Relaxed structures: amorphous B48N44H8 at 2.924 g/cm³

A learned potential made each cell by melting and quenching, and DFT then relaxed it at 0 K.

A cell of the glass, at a fixed density (B50H8N46), relaxed in r2SCAN+rVV10:
104
Lattice="8.7826 0 0 0 8.7826 0 0 0 8.7826" pbc="T T T"
N 1.711 0.636 0.033
N 1.36 3.398 0.057
B 8.191 7.048 0.151
B 2.961 1.296 0.313
B 7.008 3.509 0.324
N 3.75 4.409 0.306
N 6.732 7.408 0.417
N 5.635 2.703 0.647
N 7.53 0.909 0.885
H 0.889 5.506 0.985
B 3.817 7.327 0.976
B 0.981 0.073 1.086
B 6.393 5.91 1.081
N 0.399 7.549 1.064
H 5.912 1.94 1.244
H 5.356 0.511 1.292
B 4.378 3.335 1.341
B 3.488 5.752 1.304
B 6.796 8.517 1.375
B 1.065 3.574 1.492
N 8.067 3.296 1.598
N 3.456 1.743 1.661
B 7.89 1.837 1.937
N 1.032 5.004 1.856
N 5.034 5.83 1.994
N 7.447 5.74 2.124
B 4.529 0.756 2.173
N 1.082 0.715 2.334
N 3.969 8.089 2.367
B 8.381 4.665 2.455
B 2.262 5.662 2.526
B 0.324 7.273 2.504
B 4.971 4.461 2.582
B 2.263 1.548 2.686
B 5.136 7.179 2.842
N 6.482 7.974 2.762
N 1.773 2.971 2.884
B 7.508 6.871 3.12
N 1.624 7.031 3.183
N 7.767 1.226 3.308
H 6.826 3.89 3.341
B 0.148 0.415 3.434
N 5.257 1.269 3.505
B 2.869 8.023 3.468
B 6.563 0.408 3.705
B 2.966 3.565 3.75
N 5.889 4.032 3.737
N 2.964 4.972 3.722
N 8.631 4.329 3.929
N 2.735 0.752 3.956
B 0.77 3.25 4.024
H 5.008 6.948 4.011
B 5.431 2.671 4.283
B 4.039 1.225 4.52
N 7.127 6.297 4.573
N 3.942 2.828 4.726
B 3.617 5.837 4.652
B 1.409 7.175 4.696
N 0.592 8.641 4.803
N 3.042 7.234 4.869
H 7.289 2.124 4.968
B 6.083 5.039 4.959
B 1.667 1.035 5.075
N 1.114 2.454 5.119
B 8.216 5.238 5.051
N 6.86 8.695 5.275
N 6.41 2.265 5.487
N 4.643 5.241 5.517
H 1.495 5.28 5.473
N 0.776 6.009 5.587
B 6.67 7.267 5.582
B 8.294 0.098 5.818
N 4.487 0.484 5.759
B 3.813 7.863 5.996
B 5.961 0.85 6.102
B 4.035 3.667 6.1
N 7.128 4.647 6.107
B 1.432 3.023 6.437
N 2.108 0.845 6.457
B 6.67 3.284 6.619
N 2.687 3.733 6.781
B 4.75 6.043 6.827
B 3.473 0.706 6.856
N 6.161 6.859 6.893
N 5.184 3.378 7.149
B 0.893 6.315 7.088
N 8.548 0.463 7.16
B 7.102 5.635 7.376
B 3.501 7.228 7.436
B 1.195 0.609 7.484
N 6.129 0.792 7.61
N 2.099 6.703 7.688
B 0.403 3.118 7.778
N 8.44 6.184 7.83
N 7.675 2.812 7.872
N 3.827 1.455 8.039
B 4.949 4.712 8.044
B 7.511 1.178 8.106
B 5.149 2.044 8.079
B 5.798 7.922 8.071
B 2.615 3.891 8.238
N 4.39 7.712 8.55
N 6.412 4.939 8.667
H 1.908 6.833 8.683

A cell of the glass, at a fixed density (B52H9N47), relaxed in r2SCAN+rVV10:
108
Lattice="8.8716 0 0 0 8.8716 0 0 0 8.8716" pbc="T T T"
N 4.104 1.008 0.074
B 1.777 6.208 0.056
N 8.203 3.179 0.246
B 8.262 0.684 0.292
B 8.757 4.564 0.256
N 6.577 0.354 0.442
B 6.336 7.669 0.603
N 1.849 2.381 0.654
B 6.69 3.197 0.737
B 0.023 8.08 0.773
N 6.259 4.73 0.914
N 7.617 7.062 0.86
B 0.069 2.076 1.104
B 4.781 4.78 1.15
B 3.75 0.279 1.174
H 2.673 8.647 1.27
N 2.004 6.136 1.509
N 4.064 3.576 1.638
N 4.355 6.27 1.558
B 2.586 3.239 1.698
N 8.707 4.966 1.696
B 5.197 7.439 1.69
B 6.243 0.696 1.825
B 7.501 5.864 1.789
N 6.278 2.341 2.026
B 0.857 5.856 2.218
N 4.836 8.866 2.151
B 8.679 8.569 2.283
B 3.11 6.245 2.378
B 4.923 2.747 2.454
N 8.725 2.352 2.557
N 1.821 3.747 2.747
N 7.308 0.181 2.764
B 0.301 3.715 2.884
H 1.695 1.804 3.06
B 7.434 1.892 3.082
N 7.496 6.368 3.273
B 2.102 8.653 3.277
N 2.396 1.141 3.391
N 3.157 7.711 3.42
N 0.719 8.197 3.385
B 4.52 8.228 3.418
B 0.271 6.613 3.532
N 3.197 5.49 3.723
B 6.914 7.843 3.723
N 4.588 2.373 3.802
H 5.293 4.783 3.785
B 2.553 4.237 3.883
B 3.519 1.531 4.238
N 5.499 7.7 4.224
N 8.667 4.227 4.256
B 7.328 5.183 4.326
N 5.921 4.476 4.531
B 3.227 6.695 4.464
H 0.945 1.442 4.6
N 7.108 2.179 4.593
B 5.693 2.888 4.728
B 0.32 8 4.748
H 2.421 3.607 4.882
N 7.749 8.215 4.903
B 0.417 5.606 5.002
B 8.436 3.001 5.203
B 7.694 0.911 5.343
N 0.345 1.642 5.397
N 3.608 0.801 5.49
N 7.817 5.826 5.648
B 5.167 6.983 5.59
B 5.254 5.258 5.82
N 3.42 7.174 5.826
N 1.139 8.322 5.925
B 7.464 7.22 5.954
N 1.436 5.442 6.109
B 2.708 8.618 6.111
B 4.782 1.161 6.228
N 5.043 2.637 6.153
N 3.879 4.824 6.268
B 3.784 3.483 6.571
N 8.501 3.603 6.646
B 2.914 5.919 6.564
B 0.788 0.854 6.674
H 1 7.636 6.713
B 7.628 4.88 6.797
B 7.32 0.493 6.892
B 0.891 4.545 6.995
N 6.145 4.65 7.027
N 5.672 0.406 7.088
B 5.871 7.679 7.07
B 5.796 3.264 7.249
N 7.493 7.802 7.235
N 2.119 0.563 7.493
N 2.938 2.909 7.557
N 8.437 1.184 7.685
B 8.221 2.634 7.762
H 3.029 7.48 8.005
N 7.93 5.479 8.134
N 3.023 6.466 8.098
H 1.68 8.687 8.108
B 2.874 1.589 8.317
N 5.593 6.778 8.308
B 8.247 6.927 8.322
N 6.012 2.564 8.399
N 1.258 4.642 8.429
B 6.423 5.429 8.374
B 5.56 1.113 8.483
B 2.04 3.425 8.507
N 0.803 7.274 8.563
H 4.309 4.888 8.708
B 4.288 6.173 8.804

A cell of the glass, at a fixed density (B50H8N46), relaxed in r2SCAN+rVV10:
104
Lattice="8.7826 0 0 0 8.7826 0 0 0 8.7826" pbc="T T T"
N 1.827 5.971 0.017
B 3.939 4.07 0.147
B 1.374 4.62 0.229
B 5.806 5.806 0.168
N 3.758 7.536 0.165
B 2.141 2.213 0.285
N 8.393 8.104 0.342
B 2.514 8.567 0.257
N 3.158 1.134 0.581
B 8.444 1.653 0.585
N 2.676 3.581 0.828
N 4.838 4.924 0.849
B 5.999 1.489 1
H 8.683 3.451 1.022
B 2.694 6.684 0.991
N 6.085 7.163 0.973
B 4.946 8.123 0.955
N 0.967 1.811 1.143
N 0.311 4.328 1.321
B 8.017 5.335 1.297
B 0.308 7.473 1.339
N 1.738 7.88 1.403
N 7.352 1.425 1.478
H 7.009 4.366 1.616
N 5.013 2.162 1.713
B 3.827 1.247 1.983
N 8.284 6.497 2.142
B 4.633 5.2 2.299
H 1.993 8.2 2.345
N 3.275 6.239 2.396
B 6.807 6.927 2.361
N 4.467 8.66 2.442
B 1.233 1.532 2.511
B 2.874 3.395 2.461
B 7.764 0.659 2.641
B 0.444 4.082 2.769
B 6.77 4.124 2.797
B 5.471 2.984 2.853
N 2.665 1.854 3.01
N 4.208 3.903 3.085
N 5.974 5.685 3.055
N 1.831 4.215 3.227
B 2.247 5.642 3.238
B 3.541 7.62 3.174
N 6.903 8.303 3.207
N 0.191 1.01 3.335
H 2.503 8.179 3.448
N 8.08 3.762 3.463
B 5.548 0.21 3.645
N 5.832 1.823 3.971
H 6.847 1.926 4.057
H 8.679 6.902 4.277
B 4.043 4.252 4.526
B 5.887 5.646 4.523
N 3.96 7.25 4.548
B 2.725 1.529 4.574
N 1.882 6.015 4.598
B 7.37 7.855 4.575
B 2.364 4.422 4.74
B 0.271 0.935 4.863
B 8.348 3.667 4.902
B 0.426 6.196 5.096
B 5.031 8.023 5.099
N 6.415 6.831 5.216
N 1.706 0.884 5.286
N 5.225 4.593 5.283
B 2.965 6.695 5.299
B 5.355 1.748 5.363
N 8.477 4.947 5.445
N 8.128 8.695 5.373
N 3.881 1.865 5.569
H 1.812 3.845 5.603
N 8.562 2.497 5.733
N 6.204 1.429 6.459
N 0.471 6.645 6.643
B 6.295 6.755 6.643
N 4.722 8.335 6.614
B 3.765 0.728 6.687
B 0.196 5.221 6.712
B 8.27 8.141 6.696
B 2.148 0.701 6.761
B 7.294 2.317 6.838
B 5.335 4.429 6.85
N 2.985 6.515 6.751
H 3.033 5.497 6.923
B 3.432 2.578 6.98
B 0.576 2.684 7.14
B 5.939 0.221 7.286
N 6.718 3.707 7.27
N 5.371 5.963 7.444
N 6.935 7.792 7.358
N 2.006 2.206 7.451
N 4.119 3.748 7.504
B 1.662 6.906 7.528
B 4.182 7.091 7.477
N 0.426 4.172 7.729
N 1.66 8.485 7.818
N 8.374 1.752 7.925
B 7.656 4.448 7.942
B 0.191 0.071 7.953
B 4.173 1.207 8.319
N 5.44 0.596 8.738
N 7.349 5.583 8.781
B 7.228 7.368 8.757

A cell of the glass, at a fixed density (B51H9N46), relaxed in r2SCAN+rVV10:
106
Lattice="8.8115 0 0 0 8.8115 0 0 0 8.8115" pbc="T T T"
H 7.617 2.728 0.106
B 0.374 4.036 0.136
N 0.357 0.323 0.218
B 4.477 3.495 0.2
N 1.807 3.947 0.247
B 2.265 2.541 0.647
N 5.527 4.296 0.603
B 5.654 7.675 0.666
H 4.227 5.607 0.752
N 3.276 5.938 0.818
B 0.859 7.661 0.782
N 6.828 8.658 0.781
B 6.391 1.295 1.021
N 8.32 6.89 1.132
N 3.708 2.754 1.191
N 8.23 4.447 1.266
B 2.36 4.817 1.425
N 7.688 2.008 1.509
B 0.114 1.146 1.552
N 4.675 7.779 1.619
B 2.569 0.684 1.81
N 1.493 1.784 1.817
N 2.111 8.126 1.799
B 4.05 1.51 1.852
B 3.398 7.059 1.857
B 7.624 7.977 1.934
B 8.746 5.704 2
B 5.705 4.565 2.065
B 7.875 3.318 2.192
N 1.345 5.525 2.209
N 5.417 1.23 2.285
H 6.333 5.709 2.287
B 3.335 3.844 2.446
N 8.674 0.027 2.664
H 0.908 4.124 2.8
B 5.26 8.507 2.789
N 4.477 4.741 2.939
N 6.427 3.584 3.013
B 6.303 2.103 3.12
N 6.664 7.807 3.16
B 1.253 8.459 3.193
B 1.465 2.324 3.296
N 0.276 3.399 3.291
B 2.07 6.092 3.254
B 3.639 5.934 3.391
N 8.238 5.818 3.519
B 6.862 6.339 3.549
N 2.78 3.014 3.576
H 4.519 8.56 3.673
B 7.614 0.103 3.856
N 7.065 1.455 4.088
B 5.365 4.353 4.089
B 8.421 4.451 4.129
N 1.556 7.276 4.075
N 1.48 0.919 4.169
H 7.64 2.045 4.673
N 6.135 5.661 4.678
N 3.986 6.587 4.658
B 3.399 3.065 4.817
B 0.259 6.972 4.822
B 2.637 1.019 5.042
H 5.377 0.955 4.995
B 2.856 7.403 4.976
N 8.237 8.366 5.142
N 4.64 3.657 5.187
B 5.211 6.684 5.237
N 3.462 8.776 5.397
B 0.568 0.553 5.546
N 8.057 4.311 5.504
B 4.867 0.302 5.802
B 6.83 4.941 5.787
N 2.741 2.213 5.872
N 0.271 1.92 6.128
N 0.494 6.305 6.073
N 5.733 7.849 6.149
B 1.411 2.783 6.204
B 0.438 4.92 6.213
H 5.244 2.03 6.442
B 7.234 8.275 6.37
B 2.771 7.924 6.492
N 1.503 4.102 6.627
B 4.796 4.051 6.563
N 1.363 8.621 6.747
N 5.963 4.732 6.933
N 4.793 1.353 7.091
B 8.091 2.148 7.1
B 0.639 7.297 7.158
N 7.177 0.964 7.339
B 3.428 2.091 7.278
B 5.062 7.211 7.364
N 3.663 7.259 7.469
N 7.983 7.578 7.533
N 3.863 3.559 7.629
B 2.498 4.509 7.701
B 1.384 0.684 7.991
B 5.905 1.343 8.082
N 8.103 3.208 8.129
B 2.809 6.141 8.202
N 2.396 1.592 8.27
B 6.176 5.108 8.366
N 1.487 6.998 8.414
H 2.184 7.754 8.394
B 7.828 8.804 8.423
B 7.539 6.512 8.497
N 5.936 6.649 8.472
B 7.842 4.777 8.57

A cell of the glass, at a fixed density (B50H8N46), relaxed in r2SCAN+rVV10:
104
Lattice="8.7826 0 0 0 8.7826 0 0 0 8.7826" pbc="T T T"
N 6.645 8.648 0.001
B 2.797 7.235 0.095
B 7.624 5.17 0.207
N 3.896 6.047 0.384
N 0.329 8.557 0.419
B 3.804 2.205 0.545
N 7.347 3.672 0.658
B 7.739 0.204 0.82
N 5.337 2.069 0.824
B 5.945 3.435 0.921
B 5.417 5.897 0.883
N 2.741 8.342 1.138
H 3.394 5.618 1.174
N 8.028 6.293 1.154
B 1.354 2.399 1.424
H 5.601 8.511 1.475
N 2.891 2.445 1.577
N 5.304 4.459 1.686
B 1.298 8.581 1.671
B 6.69 6.407 1.925
N 0.622 3.547 2.047
B 7.91 3.44 2.202
B 3.639 8.563 2.245
N 5.182 0.164 2.303
B 8 0.947 2.254
N 0.815 1.169 2.283
B 5.628 1.718 2.291
B 1.173 4.794 2.331
H 2.375 4.914 2.313
B 0.216 6.182 2.322
N 7.168 2.118 2.653
N 0.92 7.458 2.668
B 3.312 2.464 2.917
B 5.047 4.103 3.057
H 4.371 6.53 3.073
N 4.782 2.576 3.243
N 7.586 8.775 3.359
B 7.099 6.381 3.549
N 3.021 8.437 3.488
B 1.151 1.735 3.606
B 2.098 7.327 3.552
B 8.423 7.479 3.609
B 5.978 8.569 3.56
N 7.725 3.991 3.746
N 2.373 2.321 3.927
H 8.61 4.427 4.006
B 7.558 2.54 4.103
B 4.86 6.447 4.171
N 5.155 4.859 4.325
N 6.094 7.293 4.279
B 6.8 5.032 4.484
N 0.079 1.729 4.641
B 8.212 0.368 4.67
N 5.154 0.488 4.694
B 5.106 2.016 4.684
B 3.757 8.625 4.752
B 2.671 6.345 4.881
N 0.189 7.794 5.048
N 6.475 2.441 5.137
N 2.812 4.87 5.116
N 3.906 7.088 5.203
B 2.74 2.131 5.351
B 1.171 6.741 5.356
H 6.371 3.392 5.496
B 4.146 4.327 5.49
N 4.132 2.725 5.631
B 6.089 8.228 5.559
N 2.875 0.654 5.668
B 1.643 4.385 5.699
N 0.636 5.43 5.756
N 7.313 0.282 5.895
B 0.483 1.992 6.133
N 6.969 5.072 6.075
N 1.673 2.898 6.236
B 6.848 1.648 6.385
B 8.451 8.204 6.418
H 7.774 3.434 6.46
B 4.271 7.293 6.589
B 2.196 8.709 6.605
B 8.272 5.539 6.672
N 5.624 7.569 6.794
N 0.793 0.534 6.909
N 8.037 2.544 6.918
N 4.556 4.877 6.916
B 4.427 2.199 6.983
B 5.93 5.256 7.045
N 5.683 1.634 7.288
N 8.12 7.089 7.374
N 3.196 7.902 7.499
B 2.148 2.935 7.733
B 6.634 7.345 7.842
H 3.732 8.703 7.857
N 3.414 2.163 7.981
N 8.726 4.709 8.017
B 3.659 5.02 8.029
N 2.412 4.335 8.14
B 0.728 0.87 8.301
B 8.442 3.192 8.282
B 1.318 5.19 8.324
N 6.332 5.8 8.384
B 5.917 1.102 8.561
N 0.925 2.282 8.705
N 1.477 6.519 8.691
B 0.169 7.154 8.687
